Relaxed structures from a DFT study of CH4 adsorbed on Ru(0001), with a quarter layer of O in hcp hollows (2×2)

They can include metastable forms and reference structures, such as a clean host or a free molecule. Learned potentials proposed many of the starting structures, and made any amorphous part.

A slab (CH4O4Ru64), relaxed in r2SCAN+rVV10 with the first 32 atoms held:
73
Lattice="10.788 0 0 -5.394 9.3427 0 0 0 24" pbc="T T F"
Ru 0 1.557 5
Ru 2.697 1.557 5
Ru 5.394 1.557 5
Ru 8.091 1.557 5
Ru -1.349 3.893 5
Ru 1.349 3.893 5
Ru 4.045 3.893 5
Ru 6.743 3.893 5
Ru -2.697 6.229 5
Ru 0 6.229 5
Ru 2.697 6.229 5
Ru 5.394 6.229 5
Ru -4.045 8.564 5
Ru -1.349 8.564 5
Ru 1.349 8.564 5
Ru 4.045 8.564 5
Ru 1.349 0.779 7.126
Ru 4.045 0.779 7.126
Ru 6.743 0.779 7.126
Ru 9.44 0.779 7.126
Ru 0 3.114 7.126
Ru 2.697 3.114 7.126
Ru 5.394 3.114 7.126
Ru 8.091 3.114 7.126
Ru -1.349 5.45 7.126
Ru 1.349 5.45 7.126
Ru 4.045 5.45 7.126
Ru 6.743 5.45 7.126
Ru -2.697 7.786 7.126
Ru 0 7.786 7.126
Ru 2.697 7.786 7.126
Ru 5.394 7.786 7.126
Ru 0.007 1.553 9.214
Ru 5.401 1.553 9.214
Ru -2.69 6.225 9.214
Ru 2.704 6.224 9.214
Ru 2.702 1.529 9.277
Ru 8.096 1.527 9.271
Ru -1.32 3.904 9.272
Ru 1.324 3.907 9.273
Ru 4.073 3.903 9.277
Ru 6.717 3.908 9.268
Ru 0.006 6.198 9.274
Ru 5.4 6.199 9.272
Ru -4.017 8.575 9.273
Ru -1.374 8.58 9.27
Ru 1.377 8.575 9.272
Ru 4.02 8.579 9.268
Ru 2.696 3.115 11.302
Ru 8.09 3.114 11.265
Ru 0 7.787 11.266
Ru 5.393 7.787 11.265
Ru 1.428 0.72 11.357
Ru 3.974 0.727 11.358
Ru 6.827 0.73 11.363
Ru 9.362 0.734 11.362
Ru -0.01 3.202 11.355
Ru 5.407 3.202 11.354
Ru -1.264 5.402 11.363
Ru 1.269 5.413 11.358
Ru 4.137 5.412 11.356
Ru 6.668 5.407 11.362
Ru -2.697 7.872 11.363
Ru 2.696 7.874 11.363
O 0.008 1.554 12.492
O 5.398 1.557 12.492
O -2.689 6.225 12.494
O 2.705 6.221 12.493
H 3.259 3.424 13.275
H 1.727 2.564 13.848
C 2.636 3.085 14.136
H 3.279 2.421 14.712
H 2.389 3.99 14.687

A slab (CH4O4Ru64), relaxed in r2SCAN+rVV10 with the first 32 atoms held:
73
Lattice="10.788 0 0 -5.394 9.3427 0 0 0 24" pbc="T T F"
Ru 0 1.557 5
Ru 2.697 1.557 5
Ru 5.394 1.557 5
Ru 8.091 1.557 5
Ru -1.349 3.893 5
Ru 1.349 3.893 5
Ru 4.045 3.893 5
Ru 6.743 3.893 5
Ru -2.697 6.229 5
Ru 0 6.229 5
Ru 2.697 6.229 5
Ru 5.394 6.229 5
Ru -4.045 8.564 5
Ru -1.349 8.564 5
Ru 1.349 8.564 5
Ru 4.045 8.564 5
Ru 1.349 0.779 7.126
Ru 4.045 0.779 7.126
Ru 6.743 0.779 7.126
Ru 9.44 0.779 7.126
Ru 0 3.114 7.126
Ru 2.697 3.114 7.126
Ru 5.394 3.114 7.126
Ru 8.091 3.114 7.126
Ru -1.349 5.45 7.126
Ru 1.349 5.45 7.126
Ru 4.045 5.45 7.126
Ru 6.743 5.45 7.126
Ru -2.697 7.786 7.126
Ru 0 7.786 7.126
Ru 2.697 7.786 7.126
Ru 5.394 7.786 7.126
Ru 0.007 1.553 9.214
Ru 5.401 1.553 9.214
Ru -2.69 6.225 9.214
Ru 2.704 6.224 9.214
Ru 2.703 1.528 9.277
Ru 8.096 1.527 9.272
Ru -1.32 3.904 9.273
Ru 1.323 3.908 9.274
Ru 4.073 3.903 9.274
Ru 6.716 3.908 9.269
Ru 0.005 6.198 9.273
Ru 5.399 6.199 9.273
Ru -4.017 8.575 9.273
Ru -1.375 8.58 9.27
Ru 1.377 8.575 9.271
Ru 4.02 8.579 9.268
Ru 2.696 3.115 11.296
Ru 8.09 3.114 11.265
Ru -0.001 7.786 11.265
Ru 5.392 7.786 11.265
Ru 1.428 0.721 11.358
Ru 3.974 0.726 11.357
Ru 6.828 0.73 11.363
Ru 9.362 0.735 11.363
Ru -0.01 3.201 11.357
Ru 5.402 3.202 11.355
Ru -1.265 5.402 11.363
Ru 1.268 5.414 11.357
Ru 4.135 5.408 11.357
Ru 6.667 5.406 11.363
Ru -2.697 7.872 11.363
Ru 2.697 7.874 11.362
O 0.008 1.554 12.492
O 5.398 1.555 12.492
O -2.691 6.224 12.494
O 2.704 6.222 12.493
H 2.262 2.879 13.323
H 3.84 2.732 14.194
C 2.864 3.21 14.2
H 2.95 4.293 14.213
H 2.274 2.863 15.049

A slab (CH4O4Ru64), relaxed in r2SCAN+rVV10 with the first 32 atoms held:
73
Lattice="10.788 0 0 -5.394 9.3427 0 0 0 24" pbc="T T F"
Ru 0 1.557 5
Ru 2.697 1.557 5
Ru 5.394 1.557 5
Ru 8.091 1.557 5
Ru -1.349 3.893 5
Ru 1.349 3.893 5
Ru 4.045 3.893 5
Ru 6.743 3.893 5
Ru -2.697 6.229 5
Ru 0 6.229 5
Ru 2.697 6.229 5
Ru 5.394 6.229 5
Ru -4.045 8.564 5
Ru -1.349 8.564 5
Ru 1.349 8.564 5
Ru 4.045 8.564 5
Ru 1.349 0.779 7.126
Ru 4.045 0.779 7.126
Ru 6.743 0.779 7.126
Ru 9.44 0.779 7.126
Ru 0 3.114 7.126
Ru 2.697 3.114 7.126
Ru 5.394 3.114 7.126
Ru 8.091 3.114 7.126
Ru -1.349 5.45 7.126
Ru 1.349 5.45 7.126
Ru 4.045 5.45 7.126
Ru 6.743 5.45 7.126
Ru -2.697 7.786 7.126
Ru 0 7.786 7.126
Ru 2.697 7.786 7.126
Ru 5.394 7.786 7.126
Ru 0.007 1.554 9.214
Ru 5.401 1.553 9.214
Ru -2.69 6.225 9.214
Ru 2.704 6.224 9.214
Ru 2.703 1.527 9.274
Ru 8.097 1.528 9.273
Ru -1.32 3.904 9.273
Ru 1.323 3.909 9.27
Ru 4.074 3.903 9.272
Ru 6.717 3.908 9.268
Ru 0.005 6.2 9.276
Ru 5.399 6.198 9.271
Ru -4.017 8.575 9.272
Ru -1.373 8.578 9.273
Ru 1.376 8.574 9.277
Ru 4.02 8.579 9.269
Ru 2.697 3.115 11.266
Ru 8.09 3.115 11.265
Ru -0.001 7.786 11.302
Ru 5.393 7.785 11.265
Ru 1.433 0.73 11.363
Ru 3.966 0.741 11.358
Ru 6.834 0.741 11.356
Ru 9.365 0.736 11.363
Ru 0 3.201 11.363
Ru 5.393 3.202 11.363
Ru -1.269 5.391 11.357
Ru 1.276 5.399 11.358
Ru 4.13 5.401 11.363
Ru 6.665 5.405 11.362
Ru -2.708 7.873 11.355
Ru 2.71 7.873 11.354
O 5.403 1.549 12.493
O 0.008 1.554 12.495
O -2.689 6.225 12.492
O 2.7 6.228 12.492
H 0.559 8.095 13.274
H -0.977 7.243 13.849
C -0.057 7.745 14.136
H 0.584 7.062 14.689
H -0.285 8.642 14.708

A slab (CH4O4Ru64), relaxed in rev-vdW-DF2 with the first 32 atoms held:
73
Lattice="10.8452 0 0 -5.4226 9.3922 0 0 0 24.1272" pbc="T T F"
Ru 0 1.565 5.027
Ru 2.711 1.565 5.027
Ru 5.423 1.565 5.027
Ru 8.134 1.565 5.027
Ru -1.356 3.914 5.027
Ru 1.356 3.914 5.027
Ru 4.066 3.914 5.027
Ru 6.779 3.914 5.027
Ru -2.711 6.262 5.027
Ru 0 6.262 5.027
Ru 2.711 6.262 5.027
Ru 5.423 6.262 5.027
Ru -4.066 8.609 5.027
Ru -1.356 8.609 5.027
Ru 1.356 8.609 5.027
Ru 4.066 8.609 5.027
Ru 1.356 0.783 7.164
Ru 4.066 0.783 7.164
Ru 6.779 0.783 7.164
Ru 9.49 0.783 7.164
Ru 0 3.131 7.164
Ru 2.711 3.131 7.164
Ru 5.423 3.131 7.164
Ru 8.134 3.131 7.164
Ru -1.356 5.479 7.164
Ru 1.356 5.479 7.164
Ru 4.066 5.479 7.164
Ru 6.779 5.479 7.164
Ru -2.711 7.827 7.164
Ru 0 7.827 7.164
Ru 2.711 7.827 7.164
Ru 5.423 7.827 7.164
Ru 2.716 1.538 9.323
Ru 8.138 1.538 9.318
Ru 0.006 1.562 9.266
Ru 5.429 1.562 9.265
Ru -1.329 3.925 9.319
Ru 1.331 3.928 9.32
Ru 4.093 3.924 9.323
Ru 6.753 3.928 9.316
Ru 0.004 6.233 9.32
Ru 5.427 6.234 9.319
Ru -2.705 6.258 9.266
Ru 2.717 6.258 9.265
Ru -4.041 8.62 9.319
Ru -1.38 8.625 9.317
Ru 1.382 8.62 9.318
Ru 4.043 8.623 9.315
Ru 8.133 3.131 11.327
Ru 0 7.828 11.328
Ru 5.421 7.828 11.327
Ru 1.434 0.726 11.417
Ru 3.996 0.734 11.417
Ru 6.861 0.735 11.423
Ru 9.414 0.741 11.422
Ru 2.709 3.131 11.357
Ru -0.01 3.216 11.415
Ru 5.433 3.217 11.415
Ru -1.273 5.432 11.423
Ru 1.278 5.444 11.417
Ru 4.156 5.441 11.417
Ru 6.705 5.437 11.422
Ru -2.712 7.912 11.422
Ru 2.71 7.913 11.422
O 0.009 1.563 12.559
O 5.426 1.565 12.559
O -2.704 6.258 12.561
O 2.719 6.254 12.559
H 3.197 3.393 13.385
H 1.707 2.561 14.094
C 2.634 3.101 14.312
H 2.418 4.039 14.836
H 3.322 2.465 14.882

A slab (CH4O4Ru64), relaxed in vdW-DF2 with the first 32 atoms held:
73
Lattice="11.1785 0 0 -5.5893 9.6809 0 0 0 24.8688" pbc="T T F"
Ru 0 1.613 5.181
Ru 2.795 1.613 5.181
Ru 5.589 1.613 5.181
Ru 8.384 1.613 5.181
Ru -1.398 4.034 5.181
Ru 1.398 4.034 5.181
Ru 4.191 4.034 5.181
Ru 6.987 4.034 5.181
Ru -2.795 6.455 5.181
Ru 0 6.455 5.181
Ru 2.795 6.455 5.181
Ru 5.589 6.455 5.181
Ru -4.191 8.874 5.181
Ru -1.398 8.874 5.181
Ru 1.398 8.874 5.181
Ru 4.191 8.874 5.181
Ru 1.398 0.807 7.384
Ru 4.191 0.807 7.384
Ru 6.987 0.807 7.384
Ru 9.782 0.807 7.384
Ru 0 3.227 7.384
Ru 2.795 3.227 7.384
Ru 5.589 3.227 7.384
Ru 8.384 3.227 7.384
Ru -1.398 5.647 7.384
Ru 1.398 5.647 7.384
Ru 4.191 5.647 7.384
Ru 6.987 5.647 7.384
Ru -2.795 8.068 7.384
Ru 0 8.068 7.384
Ru 2.795 8.068 7.384
Ru 5.589 8.068 7.384
Ru 0.006 1.61 9.543
Ru 5.595 1.61 9.543
Ru -2.789 6.451 9.543
Ru 2.8 6.451 9.543
Ru 2.799 1.58 9.612
Ru 8.388 1.58 9.61
Ru -1.366 4.047 9.609
Ru 4.223 4.047 9.612
Ru 1.368 4.051 9.606
Ru 6.956 4.051 9.605
Ru 0.004 6.42 9.609
Ru 5.593 6.42 9.61
Ru -4.161 8.888 9.61
Ru -1.427 8.892 9.605
Ru 1.429 8.888 9.609
Ru 4.162 8.892 9.605
Ru 2.793 3.228 11.679
Ru 8.382 3.228 11.668
Ru -0.001 8.069 11.668
Ru 5.587 8.069 11.668
Ru 1.492 0.747 11.777
Ru 4.105 0.752 11.775
Ru 7.084 0.751 11.78
Ru 9.692 0.757 11.779
Ru -0.006 3.33 11.773
Ru 5.593 3.33 11.775
Ru -1.3 5.591 11.779
Ru 1.306 5.601 11.773
Ru 4.292 5.595 11.777
Ru 6.898 5.598 11.778
Ru -2.796 8.169 11.778
Ru 2.793 8.17 11.779
O 0.011 1.613 12.902
O 5.593 1.612 12.901
O -2.787 6.45 12.903
O 2.801 6.445 12.902
H 3.038 3.081 14.218
H 1.507 2.93 15.122
C 2.492 3.395 15.119
H 2.399 4.48 15.122
H 3.066 3.064 15.985
